Relaxed crystal structures

Cs2CrI4 (P4/mmm), relaxed in r2SCAN+rVV10:
{"group": "P4/mmm", "cell": {"a": 8.478, "c": 4.896}, "sites": [["Cs", "2e", 0, 0.5, 0.5], ["Cr", "1a", 0, 0, 0], ["I", "4j", 0.2279, 0.2279, 0]]}

CsNiI3 (Pm-3m), relaxed in r2SCAN+rVV10:
{"group": "Pm-3m", "cell": {"a": 5.567}, "sites": [["Cs", "1b", 0.5, 0.5, 0.5], ["Ni", "1a", 0, 0, 0], ["I", "3d", 0.5, 0, 0]]}

Cs3Ni2I7 (I4/mmm), relaxed in r2SCAN+rVV10:
{"group": "I4/mmm", "cell": {"a": 5.592, "c": 29.449}, "sites": [["Cs", "2b", 0, 0, 0.5], ["Cs", "4e", 0, 0, 0.3182], ["Ni", "4e", 0, 0, 0.0965], ["I", "2a", 0, 0, 0], ["I", "8g", 0, 0.5, 0.0931], ["I", "4e", 0, 0, 0.1886]]}

CsNiI3 (Pm-3m), relaxed in r2SCAN+U:
{"group": "Pm-3m", "cell": {"a": 5.659}, "sites": [["Cs", "1b", 0.5, 0.5, 0.5], ["Ni", "1a", 0, 0, 0], ["I", "3d", 0.5, 0, 0]]}

CsMnI3 (Pm-3m), relaxed in r2SCAN+rVV10:
{"group": "Pm-3m", "cell": {"a": 5.764}, "sites": [["Cs", "1b", 0.5, 0.5, 0.5], ["Mn", "1a", 0, 0, 0], ["I", "3d", 0.5, 0, 0]]}

Cs3Ni2I7 (I4/mmm), relaxed in r2SCAN+U:
{"group": "I4/mmm", "cell": {"a": 5.696, "c": 29.909}, "sites": [["Cs", "2b", 0, 0, 0.5], ["Cs", "4e", 0, 0, 0.319], ["Ni", "4e", 0, 0, 0.0965], ["I", "2a", 0, 0, 0], ["I", "8g", 0, 0.5, 0.0931], ["I", "4e", 0, 0, 0.1879]]}

Cs3Ni2I7 (Pmm2), relaxed in r2SCAN+rVV10:
{"group": "Pmm2", "cell": {"a": 7.873, "b": 6.638, "c": 10.52}, "sites": [["Ni", "2g", 0, 0.2504, 0], ["I", "1a", 0, 0, 0.2215], ["I", "2e", 0.241, 0, 0.8999], ["I", "1b", 0, 0.5, 0.7906], ["I", "2f", 0.2385, 0.5, 0.1064], ["I", "1d", 0.5, 0.5, 0.4501], ["Cs", "1c", 0.5, 0, 0.2281], ["Cs", "1d", 0.5, 0.5, 0.8015], ["Cs", "1b", 0, 0.5, 0.4247]]}

Cs3Ni2I7 (Cm), relaxed in r2SCAN+rVV10:
{"group": "Cm", "cell": {"a": 13.736, "b": 8.377, "c": 11.148, "beta": 110.92}, "sites": [["Cs", "2a", 0, 0, 0], ["Cs", "2a", 0.214, 0, 0.6241], ["Cs", "2a", 0.4672, 0, 0.3766], ["Ni", "2a", 0.6044, 0, 0.7749], ["Ni", "2a", 0.7556, 0, 0.2646], ["I", "2a", 0.7214, 0, 0.0171], ["I", "2a", 0.7312, 0, 0.6559], ["I", "2a", 0.9536, 0, 0.3396], ["I", "4b", 0.1926, 0.2291, 0.3019], ["I", "4b", 0.487, 0.2414, 0.6963]]}

Cs2NiI4 (I4/mmm), relaxed in r2SCAN+rVV10:
{"group": "I4/mmm", "cell": {"a": 5.618, "c": 18.334}, "sites": [["Ni", "2a", 0, 0, 0], ["Cs", "4e", 0, 0, 0.3576], ["I", "4c", 0, 0.5, 0], ["I", "4e", 0, 0, 0.1497]]}

Cs2NiI4 (I4/mmm), relaxed in r2SCAN+U:
{"group": "I4/mmm", "cell": {"a": 5.732, "c": 18.594}, "sites": [["Ni", "2a", 0, 0, 0], ["Cs", "4e", 0, 0, 0.3588], ["I", "4c", 0, 0.5, 0], ["I", "4e", 0, 0, 0.1485]]}

Cs2NiI4 (P21/m), relaxed in r2SCAN+rVV10:
{"group": "P2_1/m", "cell": {"a": 7.52, "b": 7.959, "c": 11.059, "beta": 111.63}, "sites": [["Ni", "2e", 0.2007, 0.25, 0.2884], ["I", "2e", 0.3451, 0.25, 0.541], ["I", "2e", 0.3841, 0.25, 0.1336], ["I", "4f", -0.0286, 0.9979, 0.222], ["Cs", "2e", 0.7978, 0.25, 0.4597], ["Cs", "2e", 0.6886, 0.25, 0.9092]]}

Cs2NiI4 (Cmcm), relaxed in r2SCAN+rVV10:
{"group": "Cmcm", "cell": {"a": 7.822, "b": 23.145, "c": 6.51}, "sites": [["Ni", "4a", 0, 0, 0], ["I", "4c", 0, 0.0981, 0.25], ["I", "8g", 0.244, 0.9533, 0.25], ["I", "4c", 0, 0.2878, 0.25], ["Cs", "4c", 0, 0.6016, 0.25], ["Cs", "4c", 0, 0.8057, 0.25]]}
